Relaxed surfaces of GdNiSi2 (Cmcm)

Miller indices refer to the conventional cell with roughly a = 4.0 Å, b = 16.3 Å, c = 4.0 Å. A slab's termination, or an adsorbate's site, needn't be the most stable one. Unless it was free, the lattice is the bulk crystal's, which may come from another functional.

A (131) slab with H added as an adsorbate (Gd6HNi6Si12), relaxed in RPBE with the first 13 atoms held:
25
Lattice="5.735 0 0 1.3811 9.323 0 0 0 21.967" pbc="T T F"
Ni 5.035 4.18 6.807
Si 6.479 8.196 6.876
Gd 2.125 5.43 7.094
Si 0.954 2.621 7.217
Si 3.389 2.643 7.207
Si 5.003 6.398 7.369
Gd 3.558 9.187 7.358
Ni 5.027 1.033 7.769
Ni 2.194 3.046 9.221
Si 3.619 6.908 9.349
Gd 5.074 4.119 9.553
Si 0.699 1.346 9.713
Si 3.725 1.363 9.753
Gd 6.471 7.914 9.884
Si 2.199 5.128 10.112
Ni 3.602 8.973 10.29
Ni 5.137 1.71 11.697
Gd 2.276 2.876 12.114
Si 6.555 5.641 12.069
Si 1.042 0.16 12.241
Si 3.516 0.095 12.255
Gd 3.718 6.612 12.354
Si 5.073 3.867 12.582
Ni 6.583 7.855 12.727
H 2.244 8.245 13.475

A (131) slab with H added as an adsorbate (Gd6HNi6Si12, net moment 0.1 μB), relaxed in RPBE with the first 13 atoms held:
25
Lattice="5.735 0 0 1.3811 9.323 0 0 0 21.967" pbc="T T F"
Ni 5.035 4.18 6.807
Si 6.479 8.196 6.876
Gd 2.125 5.43 7.094
Si 0.954 2.621 7.217
Si 3.389 2.643 7.207
Si 5.003 6.398 7.369
Gd 3.558 9.187 7.358
Ni 5.027 1.033 7.769
Ni 2.194 3.046 9.221
Si 3.619 6.908 9.349
Gd 5.074 4.119 9.553
Si 0.699 1.346 9.713
Si 3.725 1.363 9.753
Gd 6.481 7.919 9.911
Si 2.19 5.124 10.123
Ni 3.627 8.988 10.237
Ni 5.155 1.65 11.713
Gd 2.298 2.832 12.093
Si 0.916 5.684 12.147
Si 1.076 0.065 12.265
Si 3.482 0.083 12.255
Gd 3.737 6.611 12.341
Si 5.169 3.802 12.5
Ni 6.535 7.887 12.681
H 4.279 4.402 13.655
